Relaxed point defects in SrLaInSeS3 (Pmc21)

Each is one defect in a periodic cell, named by the atoms that it adds and removes. Nearby atoms may have rearranged, and its site needn't be the most stable one. Unless it was free, the lattice is the bulk crystal's, which may come from another functional.

La in place of one S atom (In8La9S23Se8Sr8, charge +4, atomic moments summing to 0.6 μB), loosely relaxed in r2SCAN+rVV10:
56
Lattice="8.3496 -7.357 0 -8.3496 -7.357 0 0 0 -11.6618" pbc="T T T"
Sr 0.001 -6.21 -11.655
Sr 4.17 -6.207 -11.655
S 0.035 -10.853 -10.277
S 4.139 -10.855 -10.277
S -4.176 -10.907 -10.155
S -0.007 -3.554 -10.155
In 2.085 -9.228 -9.752
In -2.114 -9.132 -9.615
In 6.28 -9.134 -9.619
In 2.079 -1.969 -9.613
Se 0.073 -7.527 -8.875
Se 4.091 -7.53 -8.875
Se -8.246 -7.394 -8.94
Se -4.297 -7.394 -8.939
La -0.16 -12.068 -7.751
La -4.015 -4.713 -7.75
La 0.078 -4.796 -7.447
La 4.095 -4.792 -7.447
S -2.096 -10.159 -7.303
S -2.078 -2.805 -7.308
S 2.086 -2.693 -7.153
S 2.089 -10.69 -6.83
S -2.054 -6.248 -6.198
S 6.234 -6.25 -6.207
S 2.09 -6.342 -6.13
Sr -3.968 -8.508 -6.039
Sr -0.207 -1.155 -6.043
Sr 0.023 -8.495 -5.89
Sr 4.155 -8.497 -5.887
S -0.325 -10.97 -4.297
S -3.851 -3.614 -4.283
S 0.167 -3.635 -4.323
S 4.008 -3.635 -4.328
La 2.085 -12.368 -4.111
In -2.358 -12.581 -3.858
In -1.821 -5.226 -3.847
In 2.086 -5.486 -3.703
Se 0.007 -14.559 -3.307
In -6.263 -8.745 -3.339
Se -4.179 -7.201 -3.299
Se -0.034 -7.175 -3.109
Se 4.201 -7.174 -3.108
La -0.049 -9.815 -1.591
La 4.22 -9.813 -1.586
S 2.086 -11.735 -1.506
S -2.044 -11.957 -1.381
La -4.096 -10.041 -1.404
S -2.136 -4.601 -1.371
La -0.09 -2.681 -1.408
S 2.082 -4.547 -1.318
S -6.266 -8.379 -0.388
S 2.086 -8.273 -0.427
S -2.143 -8.265 -0.309
S 6.316 -8.263 -0.311
Sr 0.087 -13.514 -0.141
Sr -4.268 -6.158 -0.14

La in place of one Se atom (In8La9S24Se7Sr8, charge +1), relaxed in r2SCAN+rVV10:
56
Lattice="8.3496 -7.357 0 -8.3496 -7.357 0 0 0 -11.6618" pbc="T T T"
Sr 0.194 -13.541 -11.403
S -4.108 -10.978 -10.22
S -4.027 -3.611 -10.16
S 0.028 -3.561 -10.221
S 0.01 -10.989 -9.977
In 2.145 -9.414 -9.588
In -2.052 -9.247 -9.606
In 2.122 -1.93 -9.598
In -1.987 -2.062 -9.537
Se 4.316 -7.596 -8.984
Se -4.166 -7.511 -8.913
Se 0.055 -7.542 -8.874
Se -0.009 -0.208 -8.803
La 4.225 -4.949 -7.697
La -0.01 -4.89 -7.453
La 0.067 -12.228 -7.251
La -4.135 -4.832 -7.277
S 2.19 -2.987 -7.288
S 2.133 -10.196 -7.167
S -2.135 -10.235 -7.114
S -2.017 -2.865 -7.145
S -2.079 -6.468 -6.171
S 2.188 -6.26 -6.105
S -6.257 -6.356 -5.959
S 6.279 -6.364 -5.996
Sr -4.272 -8.472 -5.903
Sr 4.214 -8.519 -5.884
Sr 0.245 -1.354 -5.876
Sr 0.073 -8.509 -5.835
In -2.631 -11.148 -4.665
S -0.287 -3.929 -4.414
S -4.054 -3.674 -4.365
S -0.076 -11.219 -4.285
In -2.221 -5.411 -3.773
S 2.472 -2.61 -3.782
In 1.829 -5.371 -3.711
In -6.512 -6.729 -3.234
La 6.741 -6.381 -3.157
Se 0.001 -7.32 -3.066
Se 3.975 -7.265 -3.109
Se -3.905 -7.348 -3.044
La 4.265 -10.018 -1.73
La 0.272 -2.714 -1.746
La 0.102 -9.997 -1.615
La -4.126 -10.001 -1.523
S 2.135 -12.06 -1.44
S -1.96 -4.543 -1.334
S -1.975 -11.938 -1.163
S 2.179 -4.735 -1.213
S 6.591 -8.233 -0.861
S 2.171 -8.517 -0.276
S -6.186 -8.361 -0.314
S -1.993 -8.423 -0.313
Sr 4.268 -6.366 -0.063
Sr 0.053 -6.306 -0.026
Sr -4.035 -6.216 -0.038

La in place of one Se atom (In8La9S24Se7Sr8, charge +3), relaxed in r2SCAN+rVV10:
56
Lattice="8.3496 -7.357 0 -8.3496 -7.357 0 0 0 -11.6618" pbc="T T T"
Sr 0.052 -6.336 -11.62
Sr 0.132 -13.516 -11.388
S -4.094 -10.98 -10.196
S -4.04 -3.593 -10.208
S -0.012 -3.591 -10.212
S -0.021 -10.971 -9.977
In 2.124 -9.381 -9.554
In 2.101 -1.942 -9.634
In -2.064 -9.282 -9.548
In -1.999 -2.046 -9.522
Se 4.313 -7.62 -8.999
Se -4.163 -7.539 -8.927
Se 0.026 -7.588 -8.826
Se 0.014 -0.222 -8.838
La 4.218 -4.988 -7.689
La -4.112 -4.86 -7.45
La 0.026 -4.922 -7.442
La 0.028 -12.244 -7.288
S 2.195 -2.99 -7.341
S 2.153 -10.264 -7.163
S -2.039 -2.938 -7.15
S -2.171 -10.324 -6.948
S -2.051 -6.422 -6.139
S 2.179 -6.325 -6.128
S 6.374 -6.534 -6.039
S -6.279 -6.422 -6.004
Sr 0.187 -1.401 -6.01
Sr 4.214 -8.53 -5.899
Sr -4.211 -8.433 -5.939
Sr 0.08 -8.568 -5.824
In -2.927 -11.361 -4.482
S -0.16 -3.832 -4.285
S -3.987 -3.699 -4.324
S 0.184 -11.365 -4.23
S 3.056 -3.03 -4.022
In -5.843 -5.253 -3.779
In -2.039 -5.551 -3.702
In 1.93 -5.447 -3.704
La 6.867 -6.347 -3.242
Se 0.021 -7.326 -3.056
Se -4.067 -7.232 -3.052
Se 4.064 -7.228 -3.115
La 0.063 -9.969 -1.56
La 4.283 -9.935 -1.581
La 0.156 -2.856 -1.505
La -4.146 -9.932 -1.4
S 2.125 -12 -1.334
S -2.032 -4.601 -1.29
S -1.984 -11.922 -1.21
S 2.18 -4.731 -1.198
S 6.601 -8.211 -0.86
S -6.28 -8.345 -0.364
S 2.159 -8.481 -0.254
S -2.009 -8.405 -0.281
Sr 4.288 -6.322 -0.066
Sr -4.083 -6.246 -0.028

La in place of one Se atom (In8La9S24Se7Sr8, charge +5), relaxed in r2SCAN+rVV10:
56
Lattice="8.3496 -7.357 0 -8.3496 -7.357 0 0 0 -11.6618" pbc="T T T"
Sr 4.191 -6.283 -11.651
Sr -0.007 -6.347 -11.622
Sr 0.051 -13.506 -11.441
S -4.122 -10.956 -10.202
S 4.241 -10.945 -10.187
S -0.067 -10.954 -10.102
S -0.037 -3.614 -10.148
In -2.102 -9.273 -9.608
In 2.101 -1.918 -9.63
In 2.09 -9.307 -9.536
In -2.09 -1.998 -9.517
Se -0.044 -7.568 -8.853
Se -4.19 -7.535 -8.898
Se 4.266 -7.526 -8.911
Se -0.057 -0.164 -8.861
La 4.145 -4.856 -7.551
La -0.026 -4.88 -7.463
La 0.026 -12.176 -7.431
La -4.142 -4.844 -7.446
S 2.116 -2.907 -7.3
S 2.102 -10.251 -7.193
S -2.09 -2.877 -7.138
S -2.116 -10.27 -7.027
S -2.077 -6.349 -6.104
S 2.105 -6.3 -6.109
Sr 0.105 -1.286 -6.077
Sr -4.22 -8.452 -5.911
Sr 0.049 -8.459 -5.865
Sr 4.117 -8.531 -5.932
S -6.35 -6.364 -5.945
S 6.306 -6.329 -5.795
In -2.181 -11.379 -4.586
S 0.182 -11.014 -4.317
S -3.973 -3.725 -4.313
S 3.831 -3.575 -4.305
S -0.009 -3.591 -4.173
In 1.883 -5.467 -3.721
In -5.693 -5.423 -3.747
In -1.987 -5.442 -3.715
Se 3.875 -7.481 -3.064
Se -4.021 -7.337 -3.053
Se -0.032 -7.243 -3.048
La 6.584 -6.987 -3.03
S -2.073 -12.037 -1.653
La 0.019 -9.925 -1.563
La 4.15 -10.057 -1.48
La -4.205 -9.944 -1.508
S 2.009 -12.069 -1.448
S -2.12 -4.656 -1.274
S 2.175 -4.707 -1.302
La 0.058 -2.912 -1.299
S 6.422 -8.314 -0.569
S -6.351 -8.353 -0.392
S -2.083 -8.443 -0.338
S 2.102 -8.46 -0.236
Sr -4.166 -6.295 -0.005

La in place of one Se atom (In8La9S24Se7Sr8, charge +4, atomic moments summing to 0.6 μB), loosely relaxed in r2SCAN+rVV10:
56
Lattice="8.3496 -7.357 0 -8.3496 -7.357 0 0 0 -11.6618" pbc="T T T"
Sr 4.214 -6.305 -11.628
Sr 0.064 -13.587 -11.501
S -4.019 -3.571 -10.207
S -0.065 -3.59 -10.209
S -4.132 -10.977 -10.077
S 0.01 -10.994 -10.027
In 2.119 -1.975 -9.602
In 2.151 -9.361 -9.537
In -2.056 -9.293 -9.548
In -2.05 -2.008 -9.402
Se 0.04 -7.551 -8.899
Se 4.278 -7.567 -8.926
Se -4.185 -7.527 -8.902
Se 0.017 -0.243 -8.879
La -4.116 -4.897 -7.452
La 0.023 -4.902 -7.491
La 4.261 -4.878 -7.392
La -0.013 -12.245 -7.337
S 2.15 -10.326 -7.176
S 2.11 -2.939 -7.227
S -2.049 -2.976 -7.087
S -2.036 -10.173 -6.961
S 6.328 -6.546 -6.114
S -2.04 -6.45 -6.136
S 2.168 -6.313 -6.144
Sr -4.307 -8.486 -5.983
Sr 0.249 -8.46 -5.993
S -6.34 -6.399 -5.956
Sr 0.053 -1.322 -5.95
Sr 4.189 -8.603 -5.947
S -3.974 -3.801 -4.34
S 0.052 -11.376 -4.202
In -2.01 -9.919 -4.204
S 4.217 -3.935 -4.226
S 0.047 -3.806 -4.246
In -2.013 -5.516 -3.768
In 1.849 -5.614 -3.694
In -5.769 -5.414 -3.727
La 6.171 -6.031 -3.383
Se 3.69 -7.531 -3.147
Se -4.095 -7.431 -3.095
Se -0.131 -7.444 -3.109
La 4.246 -9.984 -1.564
S 2.118 -12.058 -1.379
La -4.176 -10.002 -1.418
La 0.065 -10.006 -1.407
S -2.077 -4.673 -1.351
La 0.043 -2.811 -1.421
S 2.149 -4.713 -1.307
S 6.515 -8.095 -1.183
S -2.044 -11.859 -1.105
S -6.294 -8.395 -0.353
S -2.063 -8.422 -0.262
S 2.153 -8.47 -0.227
Sr -4.119 -6.294 -0.015
Sr 0.015 -6.337 -0.004

In in place of one S atom (In9La8S23Se8Sr8, charge +1), loosely relaxed in r2SCAN+rVV10:
56
Lattice="8.3496 -7.357 0 -8.3496 -7.357 0 0 0 -11.6618" pbc="T T T"
S -0.005 -10.904 -10.182
S 4.117 -10.914 -10.16
S -0.012 -3.573 -10.18
S -4.135 -10.904 -10.101
In -2.105 -1.899 -9.604
In 2.095 -1.917 -9.606
In -2.132 -9.199 -9.513
In 2.095 -9.228 -9.521
Se 0.04 -0.132 -8.976
Se -0.017 -7.473 -8.893
Se 4.135 -7.469 -8.909
Se -4.203 -7.431 -8.873
La -0.047 -12.224 -7.601
La -0.006 -4.779 -7.468
La -4.194 -4.774 -7.427
La 4.167 -4.82 -7.41
S -2.101 -2.817 -7.226
S 2.085 -2.808 -7.222
S -2.059 -10.196 -7.064
S 1.994 -10.205 -7.112
S 6.269 -6.485 -6.349
S -2.093 -6.318 -6.169
S -6.35 -6.256 -6.071
S 2.094 -6.317 -6.129
Sr 4.151 -8.516 -5.899
Sr -4.233 -8.431 -5.888
Sr -0.003 -8.381 -5.898
Sr 0.004 -1.173 -5.917
S -4.093 -3.789 -4.344
S -0.006 -3.775 -4.33
S 3.926 -3.586 -4.305
In -1.86 -10.637 -4.104
In -1.97 -5.409 -3.772
In 6.447 -6.007 -3.746
In -5.868 -5.644 -3.694
In 2.04 -5.431 -3.722
Se -8.103 -7.388 -3.086
Se 4.199 -7.273 -3.098
Se 0.11 -7.249 -3.059
Se -3.961 -7.264 -3.046
La 4.17 -9.899 -1.601
La 0.018 -2.596 -1.557
S 1.993 -11.839 -1.527
La -4.162 -9.901 -1.512
La -0.069 -9.808 -1.374
S -2.094 -11.846 -1.31
S -2.103 -4.533 -1.347
S 2.112 -4.543 -1.313
S 6.264 -8.354 -0.322
S -6.252 -8.336 -0.306
S 2.112 -8.338 -0.26
S -2.13 -8.266 -0.21
Sr -0.009 -13.559 -0.096
Sr -4.225 -6.155 -0.004
Sr 0.007 -6.166 -0.002
Sr 4.2 -6.188 -0.014

In in place of one S atom (In9La8S23Se8Sr8, charge +3), loosely relaxed in r2SCAN+rVV10:
56
Lattice="8.3496 -7.357 0 -8.3496 -7.357 0 0 0 -11.6618" pbc="T T T"
Sr 4.163 -6.183 -11.612
S -0.029 -10.91 -10.245
S 4.136 -10.884 -10.16
S -0.013 -3.541 -10.194
S -4.11 -10.913 -10.147
In -2.137 -9.183 -9.584
In -2.094 -1.888 -9.605
In 2.117 -1.918 -9.61
In 2.101 -9.182 -9.502
Se -0.027 -7.45 -8.913
Se -4.204 -7.423 -8.903
Se -0.029 -0.088 -8.911
Se 4.222 -7.419 -8.837
La -0.001 -12.145 -7.645
La -0.025 -4.749 -7.49
La -4.158 -4.75 -7.447
La 4.144 -4.74 -7.403
S -2.057 -10.143 -7.16
S 2.069 -2.773 -7.23
S -2.092 -2.746 -7.2
S 2.022 -10.174 -7.125
S -2.089 -6.293 -6.159
S 2.09 -6.273 -6.139
S -6.339 -6.2 -6.072
Sr 4.15 -8.465 -5.894
Sr -4.237 -8.388 -5.925
Sr 0.004 -8.348 -5.933
Sr 0.012 -1.097 -5.905
S 6.342 -6.071 -5.775
In -1.738 -10.969 -4.432
S 4.007 -3.591 -4.371
S -4.041 -3.736 -4.341
S -0.016 -3.728 -4.336
In -1.969 -5.391 -3.775
In 1.939 -5.353 -3.782
In -5.771 -5.547 -3.746
In 6.266 -6.591 -3.221
Se -3.971 -7.288 -3.067
Se 0.049 -7.27 -3.081
Se -8.056 -7.415 -3.042
Se 3.889 -7.392 -3.04
S -2.061 -12.019 -1.577
La -4.202 -9.933 -1.587
S 1.999 -11.885 -1.548
La 4.17 -9.969 -1.51
La 0.004 -2.621 -1.506
La -0.018 -9.835 -1.429
S 2.108 -4.569 -1.363
S -2.093 -4.564 -1.344
S 6.253 -8.305 -0.357
S -6.236 -8.359 -0.295
S -2.13 -8.346 -0.312
S 2.101 -8.352 -0.232
Sr 0.035 -13.575 -0.037
Sr -4.2 -6.188 -0.02
Sr -0.007 -6.194 -0.019

In in place of one S atom (In9La8S23Se8Sr8, charge +5), relaxed in r2SCAN+rVV10:
56
Lattice="8.3496 -7.357 0 -8.3496 -7.357 0 0 0 -11.6618" pbc="T T T"
Sr 4.212 -6.16 -11.66
Sr 0.006 -6.157 -11.646
S -3.977 -10.896 -10.167
S -0.139 -10.908 -10.203
S 4.194 -10.846 -10.183
S -0.04 -3.5 -10.206
In -2.112 -9.104 -9.658
In -2.075 -1.912 -9.581
In 2.063 -1.831 -9.583
In 2.176 -9.141 -9.468
Se -4.147 -7.451 -8.875
Se -0.052 -7.5 -8.889
Se 4.266 -7.407 -8.885
Se -0.058 -0.072 -8.941
La -0.002 -12.172 -7.635
La 4.136 -4.759 -7.543
La -0.039 -4.735 -7.474
La -4.15 -4.717 -7.446
S 2.108 -2.788 -7.285
S 2.006 -10.179 -7.152
S -2.089 -2.748 -7.172
S -1.984 -10.249 -6.654
S -2.092 -6.281 -6.153
S 2.123 -6.235 -6.171
S -6.343 -6.176 -6.083
Sr 4.131 -8.465 -5.914
Sr -4.24 -8.352 -5.915
Sr 0.058 -8.291 -5.928
Sr 0.055 -1.135 -5.937
S 6.284 -6.242 -5.834
In -2.484 -11.54 -4.526
S -4.031 -3.699 -4.351
S -0.063 -3.736 -4.343
S 3.593 -3.434 -4.291
In -5.727 -5.501 -3.76
In -1.997 -5.381 -3.769
In 1.832 -5.376 -3.774
Se -7.877 -7.468 -3.084
Se 3.879 -7.362 -3.058
Se -3.964 -7.27 -3.053
Se 0.052 -7.332 -3.064
In 6.367 -6.999 -2.986
S -1.882 -11.846 -2.091
S 2.018 -11.846 -1.548
La 4.187 -9.95 -1.533
La -4.203 -9.869 -1.508
La 0.059 -2.648 -1.514
La 0.072 -9.751 -1.267
S 2.136 -4.581 -1.328
S -2.075 -4.532 -1.345
S 6.314 -8.218 -0.465
S -2.116 -8.267 -0.366
S -6.22 -8.329 -0.259
S 2.172 -8.297 -0.176
Sr 0.096 -13.539 -0.054
Sr -4.172 -6.142 -0.003

In in place of one S atom (In9La8S23Se8Sr8, charge -1), loosely relaxed in r2SCAN+rVV10:
56
Lattice="8.3496 -7.357 0 -8.3496 -7.357 0 0 0 -11.6618" pbc="T T T"
S 0.005 -10.903 -10.154
S 0.018 -3.604 -10.15
S -4.108 -10.94 -10.076
S 4.177 -10.943 -10.113
In -2.081 -1.936 -9.611
In 2.128 -1.933 -9.596
In 2.13 -9.251 -9.547
In -2.085 -9.234 -9.522
Se 0.039 -0.165 -9.012
Se -4.14 -7.478 -8.876
Se 0.016 -7.484 -8.872
Se 4.153 -7.464 -8.917
La 0.013 -12.267 -7.597
La -4.16 -4.816 -7.384
La 0.009 -4.798 -7.429
La 4.194 -4.821 -7.393
S -2.064 -2.815 -7.219
S 2.105 -2.82 -7.21
S 2.045 -10.207 -7.144
S -2.027 -10.222 -7.033
S 6.305 -6.503 -6.372
S -2.054 -6.366 -6.151
S -6.296 -6.287 -6.179
S 2.109 -6.338 -6.121
Sr 4.189 -8.519 -5.901
Sr 0.037 -8.444 -5.861
Sr 0.049 -1.173 -5.896
Sr -4.23 -8.416 -5.802
S -4.073 -3.718 -4.356
S -0.084 -3.831 -4.325
S 3.838 -3.598 -4.309
In 1.643 -11.952 -4.062
In -1.86 -10.706 -4.099
In 6.361 -6.058 -3.729
In -2.139 -5.532 -3.706
In 1.989 -5.41 -3.717
Se -8.144 -7.365 -3.104
Se 0.106 -7.266 -3.051
Se 4.11 -7.311 -3.085
Se -4.133 -7.211 -3.03
La 4.182 -9.967 -1.613
La -4.112 -9.842 -1.595
La 0.03 -2.599 -1.603
La 0.03 -9.881 -1.432
S 2.096 -11.85 -1.291
S -2.063 -11.835 -1.266
S -2.059 -4.549 -1.311
S 2.137 -4.528 -1.307
S -6.237 -8.376 -0.296
S 6.277 -8.38 -0.327
S 2.146 -8.327 -0.259
S -2.048 -8.306 -0.223
Sr 0.033 -13.575 -0.128
Sr -4.183 -6.195 -0.033
Sr 0.046 -6.183 0
Sr 4.23 -6.181 -0.035

In in place of one S atom (In9La8S23Se8Sr8, charge +2, atomic moments summing to 0.5 μB), loosely relaxed in r2SCAN+rVV10:
56
Lattice="8.3496 -7.357 0 -8.3496 -7.357 0 0 0 -11.6618" pbc="T T T"
Sr 4.181 -6.192 -11.642
S -0.017 -10.906 -10.207
S 4.123 -10.904 -10.16
S -0.009 -3.556 -10.19
S -4.117 -10.908 -10.13
In -2.102 -1.9 -9.607
In 2.099 -1.915 -9.604
In -2.132 -9.183 -9.537
In 2.105 -9.211 -9.516
Se -0.015 -7.46 -8.909
Se -4.203 -7.428 -8.885
Se 4.179 -7.449 -8.874
Se 0.009 -0.117 -8.942
La -0.029 -12.193 -7.613
La -0.011 -4.765 -7.481
La -4.177 -4.766 -7.431
La 4.165 -4.788 -7.41
S -2.095 -2.789 -7.217
S 2.08 -2.796 -7.224
S -2.051 -10.168 -7.099
S 2.008 -10.194 -7.12
S -2.09 -6.308 -6.167
S 2.097 -6.294 -6.132
S 6.286 -6.339 -6.116
S -6.342 -6.237 -6.068
Sr 4.156 -8.496 -5.898
Sr -4.234 -8.417 -5.906
Sr 0.013 -8.355 -5.93
Sr 0.006 -1.143 -5.908
S -4.076 -3.772 -4.339
S -0.006 -3.755 -4.332
S 3.996 -3.615 -4.343
In -1.792 -10.724 -4.247
In -1.972 -5.403 -3.777
In -5.831 -5.608 -3.711
In 1.983 -5.405 -3.745
In 6.332 -6.19 -3.519
Se -8.117 -7.37 -3.062
Se -3.968 -7.284 -3.058
Se 0.077 -7.262 -3.075
Se 4.059 -7.318 -3.061
La 4.174 -9.933 -1.559
S 1.999 -11.864 -1.526
La -4.183 -9.921 -1.546
La 0.005 -2.601 -1.541
S -2.079 -11.935 -1.426
La -0.04 -9.821 -1.393
S -2.098 -4.553 -1.348
S 2.107 -4.553 -1.338
S -6.247 -8.348 -0.302
S -2.132 -8.308 -0.255
S 2.111 -8.343 -0.253
S 6.259 -8.337 -0.328
Sr 0.01 -13.571 -0.058
Sr -4.213 -6.173 -0.009
Sr 0.001 -6.177 -0.015

In in place of one S atom (In9La8S23Se8Sr8, charge +4, atomic moments summing to 0.6 μB), loosely relaxed in r2SCAN+rVV10:
56
Lattice="8.3496 -7.357 0 -8.3496 -7.357 0 0 0 -11.6618" pbc="T T T"
Sr 4.192 -6.174 -11.628
S -4.058 -10.901 -10.156
S -0.063 -10.901 -10.232
S 4.157 -10.868 -10.163
S -0.018 -3.526 -10.198
In -2.127 -9.148 -9.57
In -2.084 -1.888 -9.61
In 2.103 -1.891 -9.602
In 2.137 -9.164 -9.485
Se -0.03 -7.462 -8.907
Se -4.186 -7.425 -8.89
Se -0.033 -0.083 -8.925
Se 4.247 -7.406 -8.847
La 0.005 -12.159 -7.656
La -0.035 -4.74 -7.484
La 4.121 -4.747 -7.456
La -4.147 -4.734 -7.441
S 2.079 -2.776 -7.249
S -2.09 -2.732 -7.198
S 2.016 -10.175 -7.129
S -2.049 -10.171 -7.041
S -2.087 -6.291 -6.156
S 2.095 -6.266 -6.142
S -6.343 -6.183 -6.07
Sr 4.141 -8.463 -5.902
Sr -4.248 -8.358 -5.927
Sr 0.01 -8.336 -5.942
Sr 0.032 -1.111 -5.919
S 6.329 -6.088 -5.75
In -2.033 -11.166 -4.476
S 3.862 -3.532 -4.366
S -4.029 -3.719 -4.344
S -0.024 -3.741 -4.341
In -5.741 -5.526 -3.751
In -1.98 -5.385 -3.776
In 1.889 -5.387 -3.771
In 6.303 -6.782 -3.151
Se -7.981 -7.442 -3.054
Se -3.96 -7.279 -3.061
Se 0.036 -7.326 -3.078
Se 3.873 -7.39 -3.043
S -2.001 -11.964 -1.779
S 2.004 -11.872 -1.554
La -4.213 -9.897 -1.558
La 4.181 -9.964 -1.512
La 0.023 -2.643 -1.508
S 2.126 -4.583 -1.358
La 0.025 -9.804 -1.336
S -2.088 -4.562 -1.345
S 6.279 -8.273 -0.397
S -6.236 -8.349 -0.282
S -2.13 -8.329 -0.307
S 2.134 -8.325 -0.204
Sr 0.055 -13.562 -0.047
Sr -4.194 -6.173 -0.012
Sr -0.003 -6.178 -0.006

In in place of one Se atom (In9La8S24Se7Sr8, charge +1), loosely relaxed in r2SCAN+rVV10:
56
Lattice="8.3496 -7.357 0 -8.3496 -7.357 0 0 0 -11.6618" pbc="T T T"
Sr -0.002 -6.266 -11.65
Sr -0.009 -13.502 -11.498
S -4.222 -10.915 -10.19
S 4.228 -10.919 -10.19
S -0.005 -3.567 -10.197
S -0.007 -10.937 -10.078
In -2.076 -9.287 -9.558
In 2.079 -9.282 -9.551
In -2.08 -1.885 -9.603
In 2.094 -1.876 -9.596
Se -4.169 -7.485 -8.913
Se 0.003 -7.479 -8.875
Se 4.194 -7.484 -8.918
Se 0.015 -0.148 -8.864
La -4.149 -4.818 -7.49
La 0.01 -4.827 -7.49
La 4.178 -4.819 -7.492
La 0.011 -12.139 -7.337
S -2.103 -10.184 -7.166
S 2.125 -10.181 -7.177
S -2.069 -2.833 -7.21
S 2.09 -2.839 -7.203
S -6.219 -6.374 -6.19
S 6.26 -6.376 -6.195
S -2.063 -6.316 -6.134
S 2.089 -6.317 -6.134
Sr 0.019 -1.177 -5.953
Sr -4.151 -8.519 -5.887
Sr 0.012 -8.482 -5.853
Sr 4.175 -8.519 -5.89
S 0.063 -10.994 -4.3
S -4.013 -3.783 -4.298
S 4.003 -3.784 -4.293
S -0.016 -3.622 -4.232
In 1.921 -5.383 -3.754
In -5.688 -5.569 -3.723
In 5.615 -5.614 -3.692
In -1.964 -5.411 -3.739
In -0.051 -13.434 -3.444
Se -3.901 -7.374 -3.063
Se 3.833 -7.404 -3.053
Se -0.011 -7.187 -3.07
La -0.003 -9.912 -1.617
La -4.163 -9.953 -1.5
La 4.149 -9.969 -1.503
La -0.004 -2.667 -1.421
S -2.08 -11.895 -1.275
S 2.059 -11.924 -1.298
S -2.094 -4.582 -1.298
S 2.083 -4.581 -1.306
S -6.315 -8.304 -0.402
S 6.306 -8.303 -0.4
S -2.074 -8.383 -0.265
S 2.073 -8.396 -0.251
Sr -4.168 -6.239 -0.015
Sr 4.157 -6.235 -0.013

In in place of one Se atom (In9La8S24Se7Sr8, charge +3), loosely relaxed in r2SCAN+rVV10:
56
Lattice="8.3496 -7.357 0 -8.3496 -7.357 0 0 0 -11.6618" pbc="T T T"
Sr 0.005 -6.286 -11.647
Sr 0.01 -13.55 -11.444
S -4.144 -10.944 -10.225
S 4.205 -10.929 -10.204
S 0.014 -3.565 -10.199
S -0.011 -10.951 -10.132
In -2.067 -1.905 -9.608
In 2.095 -1.915 -9.61
In -2.073 -9.291 -9.541
In 2.092 -9.281 -9.545
Se -4.182 -7.509 -8.917
Se 0.002 -7.515 -8.877
Se 4.23 -7.467 -8.903
Se -0.01 -0.116 -8.783
La -4.114 -4.825 -7.523
La 0.014 -4.835 -7.486
La 4.175 -4.79 -7.521
La 0.038 -12.139 -7.362
S 2.148 -10.211 -7.179
S -2.059 -2.828 -7.231
S 2.111 -2.838 -7.239
S -2.08 -10.224 -7.122
S -2.053 -6.327 -6.129
S 2.113 -6.303 -6.119
S -6.224 -6.347 -6.031
Sr -4.13 -8.469 -5.895
Sr 0.048 -8.498 -5.869
Sr 4.194 -8.484 -5.916
Sr 0.051 -1.224 -5.9
S 6.331 -6.319 -5.846
S 0.344 -11.165 -4.295
S -3.822 -3.604 -4.293
S 3.807 -3.613 -4.309
S -0.064 -3.69 -4.246
In -5.678 -5.118 -3.89
In 5.286 -5.441 -3.784
In -2.017 -5.491 -3.707
In 1.795 -5.421 -3.738
In -0.105 -13.578 -3.259
Se -0.077 -7.281 -3.067
Se -4.135 -7.231 -3.076
Se 3.808 -7.378 -3.046
S -2.017 -12.07 -1.616
La 0.036 -9.926 -1.584
La 4.203 -9.971 -1.459
La -4.207 -9.89 -1.533
La -0.009 -2.682 -1.452
S 2.051 -12.036 -1.417
S -2.077 -4.609 -1.279
S 2.093 -4.589 -1.318
S -6.323 -8.323 -0.356
S 6.323 -8.305 -0.382
S -2.074 -8.447 -0.298
S 2.094 -8.419 -0.26
Sr -4.152 -6.256 -0.017
Sr 4.168 -6.241 -0.022

In in place of one Se atom (In9La8S24Se7Sr8, charge -1), loosely relaxed in r2SCAN+rVV10:
56
Lattice="8.3496 -7.357 0 -8.3496 -7.357 0 0 0 -11.6618" pbc="T T T"
Sr 0.031 -13.468 -11.571
S -4.191 -10.897 -10.175
S 0.025 -3.543 -10.215
S 0.037 -10.938 -10.058
S 4.263 -10.915 -10.148
In 2.145 -9.3 -9.57
In -6.22 -9.217 -9.587
In -2.042 -9.245 -9.554
In -2.046 -1.895 -9.583
Se 4.238 -7.457 -8.965
Se 0.074 -7.452 -8.903
Se -4.136 -7.429 -8.9
Se 0.059 -0.129 -8.896
La 0.06 -4.801 -7.486
La 4.243 -4.804 -7.476
La 0.076 -12.148 -7.328
La -4.135 -4.799 -7.314
S -2.055 -10.141 -7.173
S 2.155 -10.137 -7.164
S -1.996 -2.806 -7.2
S 2.138 -2.816 -7.198
S 6.312 -6.344 -6.264
S -1.993 -6.332 -6.154
S 2.161 -6.316 -6.177
S -6.215 -6.33 -6.062
Sr -4.13 -8.473 -5.853
Sr 0.065 -8.456 -5.852
Sr 4.259 -8.512 -5.895
Sr 0.086 -1.129 -5.891
S -3.982 -3.756 -4.374
S 0.006 -11.013 -4.336
S 0.124 -3.724 -4.331
S 4.144 -3.736 -4.307
In -2.039 -12.395 -3.821
In -2.061 -5.354 -3.773
In 2.036 -5.391 -3.788
In -6.704 -6.447 -3.347
In 6.521 -7.709 -3.166
Se 3.778 -7.458 -3.088
Se -0.024 -7.18 -3.08
Se -3.995 -7.303 -3.049
La 4.177 -10.038 -1.681
La 0.052 -9.894 -1.646
La 0.033 -2.615 -1.571
La -4.123 -9.89 -1.529
S 2.069 -11.969 -1.411
S -2.021 -4.552 -1.305
S 2.123 -4.54 -1.348
S -2.048 -11.777 -1.197
S -6.281 -8.306 -0.36
S 6.327 -8.282 -0.407
S 2.125 -8.419 -0.268
S -2.029 -8.333 -0.248
Sr 4.182 -6.215 -0.082
Sr -4.139 -6.186 -0.021
Sr 0.058 -6.238 -0.024
